Relaxed surfaces of ThIr3 (R-3m)

Miller indices refer to the conventional cell with roughly a = 5.3 Å, c = 26.5 Å. A slab's termination, or an adsorbate's site, needn't be the most stable one. Unless it was free, the lattice is the bulk crystal's, which may come from another functional.

A (0001) slab (18 Ir and 6 Th atoms), relaxed in r2SCAN with the first 12 atoms held:
24
Lattice="5.3411 0 0 -2.6705 4.6255 0 0 0 32.6283" pbc="T T F"
Ir 0 3.084 12.245
Ir 0 0 12.256
Th 2.671 1.542 12.251
Ir 0 1.541 14.425
Ir -1.336 3.855 14.425
Ir 1.336 3.855 14.425
Th 2.671 1.542 15.937
Ir 0 3.084 16.691
Th 0 0 17.445
Ir 2.671 0.001 18.958
Ir 1.336 2.312 18.958
Ir 4.005 2.312 18.958
Ir 0 0 7.941
Th 2.671 1.542 8.464
Ir 0 1.549 10.1
Ir -1.329 3.851 10.1
Ir 1.329 3.851 10.1
Th 0 0 21.06
Ir 2.671 1.542 21.136
Ir 0 3.084 21.147
Ir 2.671 0.002 23.284
Ir 1.337 2.312 23.284
Ir 4.004 2.312 23.284
Th 0 0 24.635

A (0001) slab (36 Ir and 12 Th atoms), relaxed in r2SCAN with the first 30 atoms held:
48
Lattice="5.3411 0 0 0 9.251 0 0 0 33.3825" pbc="T T F"
Ir 0 3.084 12.245
Ir 2.671 7.709 12.245
Ir 0 0 12.256
Th 2.671 1.542 12.251
Ir 2.671 4.625 12.256
Th 0 6.167 12.251
Ir 0 1.541 14.425
Ir 1.336 3.855 14.425
Ir 4.005 3.855 14.425
Ir 2.671 6.166 14.425
Ir 1.334 8.481 14.425
Ir 4.007 8.481 14.425
Th 2.671 1.542 15.937
Th 0 6.167 15.937
Ir 0 3.084 16.691
Ir 2.671 7.709 16.691
Th 0 0 17.445
Th 2.671 4.625 17.445
Ir 2.671 0.001 18.958
Ir 1.336 2.312 18.958
Ir 4.005 2.312 18.958
Ir 0 4.627 18.958
Ir 1.334 6.938 18.958
Ir 4.007 6.938 18.958
Th 0 0 21.132
Ir 2.671 1.542 21.126
Ir 0 3.084 21.138
Th 2.671 4.625 21.132
Ir 0 6.167 21.126
Ir 2.671 7.709 21.138
Ir 0 9.196 7.918
Th 2.671 1.372 8.533
Th 0 6.32 8.611
Ir 0 1.559 10.082
Ir 1.336 3.866 10.094
Ir 4.005 3.866 10.094
Ir 2.671 6.158 10.104
Ir 1.346 8.468 10.125
Ir 3.995 8.468 10.125
Ir 1.324 2.325 23.258
Ir 4.017 2.325 23.258
Ir 0 4.635 23.278
Ir 1.335 6.927 23.289
Ir 4.006 6.927 23.289
Ir 2.671 9.234 23.301
Th 0 0.17 24.85
Th 2.671 4.473 24.771
Ir 2.671 1.596 25.464

A (10-11) slab (54 Ir and 18 Th atoms), relaxed in r2SCAN with the first 26 atoms held:
72
Lattice="5.3411 0 0 0 18.0282 0 0 0 29.292" pbc="T T F"
Th 2.671 0.791 12.367
Th 0 9.805 12.367
Ir 2.671 7.663 12.738
Ir 0 16.677 12.738
Th 0 6.173 12.998
Th 2.671 15.187 12.998
Ir 0 1.061 13.885
Ir 2.671 10.075 13.885
Ir 1.334 3.329 14.273
Ir 4.007 3.329 14.273
Ir 1.336 12.343 14.273
Ir 4.005 12.343 14.273
Ir 2.671 5.694 14.646
Ir 0 14.708 14.646
Ir 1.334 8.059 15.019
Ir 4.007 8.059 15.019
Ir 1.336 17.073 15.019
Ir 4.005 17.073 15.019
Ir 2.671 1.313 15.407
Ir 0 10.327 15.407
Th 0 5.214 16.294
Th 2.671 14.229 16.294
Ir 2.671 3.725 16.554
Ir 0 12.739 16.554
Th 0 1.582 16.925
Th 2.671 10.596 16.925
Ir 2.671 15.797 8.233
Th 0 0.142 8.253
Ir 0 6.829 8.274
Th 2.671 5.495 8.447
Th 0 14.269 8.495
Ir 2.671 0.265 9.229
Ir 1.384 2.533 9.746
Ir 3.957 2.533 9.746
Ir 0 9.29 9.663
Ir 1.298 11.572 9.773
Ir 4.043 11.572 9.773
Ir 0 4.807 9.902
Ir 2.671 13.902 10.026
Ir 1.332 7.098 10.529
Ir 4.009 7.098 10.529
Ir 2.671 9.383 10.454
Ir 1.33 16.243 10.454
Ir 4.011 16.243 10.454
Ir 0 0.522 10.939
Th 2.671 4.398 11.743
Th 0 13.39 11.763
Ir 0 2.96 11.972
Ir 2.671 11.795 11.952
Ir 0 8.428 17.32
Ir 2.671 17.621 17.34
Th 2.671 6.99 17.549
Th 0 16.026 17.529
Ir 0 10.865 18.353
Ir 2.671 2.004 18.838
Ir 1.332 4.289 18.763
Ir 4.009 4.289 18.763
Ir 1.33 13.173 18.838
Ir 4.011 13.173 18.838
Ir 2.671 15.513 19.266
Ir 0 6.581 19.39
Ir 1.384 8.855 19.546
Ir 3.957 8.855 19.546
Ir 1.298 17.844 19.518
Ir 4.043 17.844 19.518
Ir 0 2.097 19.629
Ir 2.671 11.122 20.063
Th 2.671 5.893 20.845
Th 0 15.147 20.797
Ir 0 4.559 21.017
Th 0 11.246 21.039
Ir 2.671 13.619 21.059

A (01-12) slab (27 Ir and 9 Th atoms), relaxed in r2SCAN with the first 12 atoms held:
36
Lattice="5.3411 0 0 0 9.4013 0 0 0 27.3039" pbc="T T F"
Ir 2.671 6.867 12.193
Ir 1.334 9.18 12.18
Ir 4.007 9.18 12.18
Th 0 2.885 12.443
Ir 2.671 4.314 12.938
Ir 2.671 1.666 13.652
Th 0 6.367 13.652
Ir 2.671 8.42 14.366
Th 0 0.448 14.861
Ir 1.334 3.554 15.124
Ir 4.007 3.554 15.124
Ir 2.671 5.867 15.11
Ir 1.396 1.29 7.98
Ir 3.945 1.29 7.98
Th 2.671 4.324 8.04
Ir 0 8.364 8.071
Ir 0 5.901 8.561
Ir 0 3.226 9.132
Th 2.671 7.954 9.378
Ir 0 0.622 10.086
Th 2.671 1.998 10.554
Ir 1.353 5.066 10.677
Ir 3.988 5.066 10.677
Ir 0 7.397 10.71
Ir 0 5.337 16.594
Ir 1.353 7.668 16.627
Ir 3.988 7.668 16.627
Th 2.671 1.335 16.75
Ir 0 2.711 17.218
Th 2.671 4.78 17.926
Ir 0 0.107 18.172
Ir 0 6.833 18.743
Ir 0 4.37 19.233
Ir 1.396 2.042 19.324
Ir 3.945 2.042 19.324
Th 2.671 8.41 19.264

A (01-15) slab (54 Ir and 18 Th atoms), relaxed in r2SCAN with the first 26 atoms held:
72
Lattice="10.6821 0 0 2.6705 11.7604 0 0 0 26.0992" pbc="T T F"
Th 5.341 8.728 11.303
Th 10.682 8.728 11.303
Ir 1.334 5.57 11.625
Ir 4.007 5.57 11.625
Ir 6.675 5.57 11.625
Ir 9.348 5.57 11.625
Th 2.671 2.912 12.38
Th 8.012 2.912 12.38
Ir 2.671 7.722 12.471
Ir 8.012 7.722 12.471
Ir 2.671 10.369 12.729
Ir 8.012 10.369 12.729
Ir 5.341 1.332 13.05
Ir 10.682 1.332 13.05
Ir 5.341 4.055 13.37
Ir 10.682 4.055 13.37
Ir 5.341 6.702 13.628
Ir 10.682 6.702 13.628
Th 5.341 11.512 13.72
Th 10.682 11.512 13.72
Ir 4.005 8.855 14.474
Ir 6.677 8.855 14.474
Ir 9.346 8.855 14.474
Ir 12.019 8.855 14.474
Th 2.671 5.696 14.796
Th 8.012 5.696 14.796
Th 2.674 11.31 8.121
Ir 6.636 8.538 8.3
Ir 4.04 8.6 8.306
Ir 9.389 8.558 8.338
Ir 11.983 8.602 8.319
Th 5.386 6.02 8.78
Th 10.594 6.059 8.797
Ir 5.414 10.758 9.017
Ir 10.63 10.789 8.996
Ir 2.512 1.752 9.378
Ir 8.137 1.807 9.432
Ir 2.824 4.248 9.648
Ir 7.93 4.329 9.614
Ir 2.659 7.016 9.878
Ir 8.007 7.08 9.926
Th 5.343 2.604 10.076
Ir 7.969 9.832 10.118
Th 10.688 2.737 10.244
Ir 2.678 9.639 10.288
Ir 1.321 0.074 10.968
Ir 6.689 0.133 10.992
Ir 9.354 0.073 10.967
Ir 3.984 0.166 11.006
Ir 3.993 2.531 15.107
Ir 6.698 2.499 15.094
Ir 1.328 2.591 15.133
Ir 9.361 2.59 15.131
Ir 10.675 4.785 15.811
Th 2.665 11.688 15.855
Th 5.339 0.06 16.023
Ir 5.384 4.593 15.982
Ir 5.346 7.344 16.174
Ir 10.693 7.409 16.222
Ir 5.423 10.096 16.485
Ir 10.528 10.177 16.451
Ir 2.545 0.857 16.667
Ir 8.17 0.912 16.721
Ir 2.723 3.636 17.104
Ir 7.939 3.667 17.083
Th 2.758 8.366 17.302
Th 7.966 8.404 17.319
Ir 1.37 5.823 17.78
Ir 9.313 5.825 17.793
Ir 3.963 5.867 17.762
Ir 6.717 5.887 17.799
Th 10.678 3.115 17.978

A (02-21) slab (45 Ir and 15 Th atoms), relaxed in r2SCAN with the first 19 atoms held:
60
Lattice="5.3411 0 0 -2.6705 17.8293 0 0 0 26.7559" pbc="T T F"
Ir 0 1.766 11.455
Ir -1.334 10.681 11.453
Ir 1.334 10.681 11.453
Th 2.671 3.273 11.585
Ir 2.671 8.442 12.034
Ir 2.671 12.872 12.418
Ir 2.671 17.302 12.803
Th 0 4.642 13.251
Ir 2.671 6.149 13.381
Ir -1.334 15.063 13.383
Ir 1.334 15.063 13.383
Th 0 8.315 13.57
Ir 1.334 1.566 13.758
Ir 4.007 1.566 13.758
Ir 2.671 10.48 13.76
Th 0 11.987 13.889
Ir 0 17.157 14.338
Ir 2.671 3.757 14.722
Ir 2.671 8.187 15.107
Ir -0.004 13.214 8.097
Th 2.675 4.913 8.617
Ir -0.001 6.5 8.772
Ir -1.315 15.419 8.84
Ir 1.314 15.417 8.839
Ir 0 17.698 8.762
Th 2.669 12.616 9.022
Ir 0.001 11.01 9.222
Ir 1.359 2.06 9.255
Ir 3.978 2.062 9.256
Th 2.67 8.698 9.275
Ir 2.669 17.602 9.41
Ir 0.003 4.244 9.957
Ir 0 8.591 10.329
Th -0.001 13.759 10.986
Ir 2.67 15.311 11.045
Ir 1.329 6.328 11.085
Ir 4.015 6.328 11.087
Th 0 17.434 11.434
Th 2.671 13.411 15.526
Ir 1.325 5.973 15.683
Ir 4.02 5.973 15.679
Ir -0.001 14.956 15.724
Th 2.67 17.07 15.753
Ir 2.671 1.314 16.069
Ir -1.323 10.276 16.082
Ir 1.328 10.276 16.087
Th 0 2.906 16.15
Ir -0.001 7.971 16.878
Ir 0.004 12.468 17.117
Ir 0 17.046 17.812
Ir -0.002 5.317 17.893
Th 2.67 7.982 17.863
Ir -1.361 14.686 17.885
Ir 1.362 14.689 17.882
Th 2.67 4.055 18.131
Ir 1.31 1.44 18.281
Ir 4.03 1.439 18.281
Ir -0.005 10.185 18.37
Ir 2.672 16.886 18.433
Th 2.68 11.796 18.467

A (01-18) slab (36 Ir and 12 Th atoms), relaxed in r2SCAN with the first 19 atoms held:
48
Lattice="5.3411 0 0 0 15.1993 0 0 0 26.463" pbc="T T F"
Th 2.671 4.123 11.45
Ir 2.671 11.722 11.45
Th 0 10.031 11.739
Ir 1.336 7.27 11.863
Ir 4.005 7.27 11.863
Ir 0 2.875 12.356
Ir 2.671 14.299 12.388
Ir 2.671 1.617 13.248
Ir 0 5.392 13.216
Ir 1.334 12.421 13.741
Ir 4.007 12.421 13.741
Th 2.671 9.661 13.864
Th 0 0.369 14.153
Ir 0 7.969 14.153
Th 2.671 6.277 14.442
Ir 1.334 3.517 14.566
Ir 4.007 3.517 14.566
Ir 0 10.545 15.091
Ir 2.671 14.321 15.059
Ir 0 13.053 8.088
Th 2.671 2.055 8.385
Ir 1.361 4.676 8.474
Ir 3.98 4.676 8.474
Th 2.671 13.547 8.746
Ir 0 0.25 8.816
Th 0 7.662 8.978
Ir 1.295 11.054 9.319
Ir 4.046 11.054 9.319
Ir 2.671 6.624 9.606
Ir 0 2.842 9.696
Ir 2.671 9.132 10.411
Ir 0 5.353 10.61
Ir 1.356 1.006 11.024
Ir 3.985 1.006 11.024
Th 0 13.449 11.131
Ir 2.671 1.668 15.885
Ir 0 12.985 16.123
Ir 1.336 8.631 16.394
Ir 4.005 8.631 16.394
Th 0 6.009 16.687
Ir 2.671 4.179 16.822
Th 2.671 12.225 16.969
Ir 1.295 15.082 17.136
Ir 4.046 15.082 17.136
Th 0 2.424 17.268
Ir 2.671 6.58 17.41
Ir 0 10.431 17.663
Ir 2.671 9.946 18.194

A (0001) slab (18 Ir and 6 Th atoms), relaxed in RPBE with the first 6 atoms held:
24
Lattice="5.3935 0 0 0 9.3417 0 0 0 24.5768" pbc="T T F"
Ir 0 0 12.294
Th 2.697 1.557 12.288
Ir 0 3.114 12.282
Ir 2.697 4.671 12.294
Th 0 6.228 12.288
Ir 2.697 7.785 12.282
Ir 0 9.256 7.902
Th 2.697 1.382 8.572
Th 0 6.381 8.637
Ir 0 1.58 10.089
Ir 1.349 3.906 10.107
Ir 4.045 3.906 10.107
Ir 2.697 6.22 10.122
Ir 1.363 8.553 10.143
Ir 4.031 8.553 10.143
Ir 1.363 3.902 14.434
Ir 4.031 3.902 14.434
Ir 0 1.534 14.487
Ir 2.697 6.236 14.455
Ir 1.349 8.55 14.47
Ir 4.045 8.55 14.47
Th 0 6.075 15.939
Th 2.697 1.732 16.005
Ir 0 3.2 16.675

A (0001) slab with N added as an adsorbate (36 Ir, 1 N and 12 Th atoms), relaxed in RPBE with the first 30 atoms held:
49
Lattice="5.3935 9.3417 0 -5.3935 9.3417 0 0 0 24.5768" pbc="T T F"
Ir 0 9.256 6.652
Ir 0 18.598 6.652
Th -2.697 10.724 7.322
Th 2.697 10.724 7.322
Th 0 6.381 7.387
Th 0 15.723 7.387
Ir 0 1.58 8.839
Ir 0 10.921 8.839
Ir -1.349 3.906 8.857
Ir 1.349 3.906 8.857
Ir -2.697 6.22 8.872
Ir 2.697 6.22 8.872
Ir -4.031 8.553 8.893
Ir -1.363 8.553 8.893
Ir 1.363 8.553 8.893
Ir 4.031 8.553 8.893
Ir -1.349 13.248 8.857
Ir 1.349 13.248 8.857
Ir 0 0 11.044
Ir 0 3.114 11.032
Ir -2.697 4.671 11.044
Ir 2.697 4.671 11.044
Th 0 6.228 11.038
Ir -2.697 7.785 11.032
Ir 2.697 7.785 11.032
Ir 0 9.342 11.044
Th -2.697 10.899 11.038
Th 2.697 10.899 11.038
Ir 0 12.456 11.032
Th 0 15.57 11.038
Ir 0.142 1.546 13.24
Ir -1.362 3.856 13.208
Ir 1.328 3.976 13.216
Ir -2.639 6.215 13.201
Ir 2.735 6.265 13.209
Ir -4.099 8.464 13.22
Ir 1.295 8.512 13.215
Ir -1.399 8.587 13.218
Ir 3.99 8.656 13.217
Ir -0.028 10.879 13.21
Ir -1.381 13.24 13.183
Ir 1.349 13.257 13.196
Th 0.007 6.137 14.67
Th -0.002 15.448 14.663
Th -2.631 11.058 14.794
Th 2.556 10.999 14.893
Ir -0.108 3.039 15.415
Ir -0.075 12.477 15.433
N -1.294 2.454 16.59

A (0001) slab with N added as an adsorbate (36 Ir, 1 N and 12 Th atoms), relaxed in RPBE with the first 30 atoms held:
49
Lattice="5.3935 9.3417 0 -5.3935 9.3417 0 0 0 24.5768" pbc="T T F"
Ir 0 9.256 6.652
Ir 0 18.598 6.652
Th -2.697 10.724 7.322
Th 2.697 10.724 7.322
Th 0 6.381 7.387
Th 0 15.723 7.387
Ir 0 1.58 8.839
Ir 0 10.921 8.839
Ir -1.349 3.906 8.857
Ir 1.349 3.906 8.857
Ir -2.697 6.22 8.872
Ir 2.697 6.22 8.872
Ir -4.031 8.553 8.893
Ir -1.363 8.553 8.893
Ir 1.363 8.553 8.893
Ir 4.031 8.553 8.893
Ir -1.349 13.248 8.857
Ir 1.349 13.248 8.857
Ir 0 0 11.044
Ir 0 3.114 11.032
Ir -2.697 4.671 11.044
Ir 2.697 4.671 11.044
Th 0 6.228 11.038
Ir -2.697 7.785 11.032
Ir 2.697 7.785 11.032
Ir 0 9.342 11.044
Th -2.697 10.899 11.038
Th 2.697 10.899 11.038
Ir 0 12.456 11.032
Th 0 15.57 11.038
Ir -1.347 3.906 13.218
Ir 1.346 3.908 13.218
Ir -2.673 6.244 13.204
Ir 2.686 6.24 13.203
Ir -4.047 8.557 13.22
Ir -1.357 8.577 13.213
Ir 1.344 8.556 13.213
Ir 4.035 8.569 13.22
Ir 0.012 10.884 13.22
Ir -1.368 13.245 13.186
Ir 1.365 13.257 13.187
Ir 0.003 1.549 13.258
Th 0 6.151 14.66
Th -0.001 15.437 14.674
Th -2.653 11.049 14.767
Th 2.662 11.048 14.765
Ir -0.001 12.495 15.42
Ir 0.002 3.119 15.493
N 0.006 3.069 17.203

A (0001) slab with O added as an adsorbate (36 Ir, 1 O and 12 Th atoms), relaxed in RPBE with the first 30 atoms held:
49
Lattice="5.3935 9.3417 0 -5.3935 9.3417 0 0 0 24.5768" pbc="T T F"
Ir 0 9.256 6.652
Ir 0 18.598 6.652
Th -2.697 10.724 7.322
Th 2.697 10.724 7.322
Th 0 6.381 7.387
Th 0 15.723 7.387
Ir 0 1.58 8.839
Ir 0 10.921 8.839
Ir -1.349 3.906 8.857
Ir 1.349 3.906 8.857
Ir -2.697 6.22 8.872
Ir 2.697 6.22 8.872
Ir -4.031 8.553 8.893
Ir -1.363 8.553 8.893
Ir 1.363 8.553 8.893
Ir 4.031 8.553 8.893
Ir -1.349 13.248 8.857
Ir 1.349 13.248 8.857
Ir 0 0 11.044
Ir 0 3.114 11.032
Ir -2.697 4.671 11.044
Ir 2.697 4.671 11.044
Th 0 6.228 11.038
Ir -2.697 7.785 11.032
Ir 2.697 7.785 11.032
Ir 0 9.342 11.044
Th -2.697 10.899 11.038
Th 2.697 10.899 11.038
Ir 0 12.456 11.032
Th 0 15.57 11.038
Ir 0.091 1.532 13.223
Ir -1.373 3.867 13.189
Ir 1.318 3.949 13.217
Ir -2.661 6.219 13.205
Ir 2.7 6.244 13.203
Ir -4.087 8.481 13.221
Ir 1.3 8.512 13.213
Ir -1.387 8.576 13.218
Ir 4.006 8.593 13.215
Ir -0.039 10.877 13.23
Ir -1.399 13.227 13.171
Ir 1.332 13.258 13.203
Th -0.004 6.075 14.684
Th -0.026 15.43 14.683
Th -2.704 11.108 14.802
Th 2.66 11.022 14.954
Ir -0.039 3.076 15.415
Ir -0.112 12.557 15.43
O 3.938 11.598 16.569

A (0001) slab (36 Ir and 12 Th atoms), relaxed in RPBE with the first 30 atoms held:
48
Lattice="5.3935 9.3417 0 -5.3935 9.3417 0 0 0 24.5768" pbc="T T F"
Ir 0 9.256 6.652
Ir 0 18.598 6.652
Th -2.697 10.724 7.322
Th 2.697 10.724 7.322
Th 0 6.381 7.387
Th 0 15.723 7.387
Ir 0 1.58 8.839
Ir 0 10.921 8.839
Ir -1.349 3.906 8.857
Ir 1.349 3.906 8.857
Ir -2.697 6.22 8.872
Ir 2.697 6.22 8.872
Ir -4.031 8.553 8.893
Ir -1.363 8.553 8.893
Ir 1.363 8.553 8.893
Ir 4.031 8.553 8.893
Ir -1.349 13.248 8.857
Ir 1.349 13.248 8.857
Ir 0 0 11.044
Ir 0 3.114 11.032
Ir -2.697 4.671 11.044
Ir 2.697 4.671 11.044
Th 0 6.228 11.038
Ir -2.697 7.785 11.032
Ir 2.697 7.785 11.032
Ir 0 9.342 11.044
Th -2.697 10.899 11.038
Th 2.697 10.899 11.038
Ir 0 12.456 11.032
Th 0 15.57 11.038
Ir 0.091 1.536 13.24
Ir -1.371 3.856 13.187
Ir 1.355 3.954 13.179
Ir -2.615 6.237 13.205
Ir 2.781 6.241 13.207
Ir -4.133 8.438 13.222
Ir 1.261 8.441 13.222
Ir -1.44 8.666 13.221
Ir 3.953 8.671 13.221
Ir 0.086 10.876 13.237
Ir -1.369 13.203 13.187
Ir 1.355 13.29 13.178
Th -0.001 6.079 14.695
Th 0.002 15.421 14.694
Th -2.683 11.071 14.76
Th 2.707 11.075 14.766
Ir 0.018 3.206 15.422
Ir 0.026 12.538 15.422
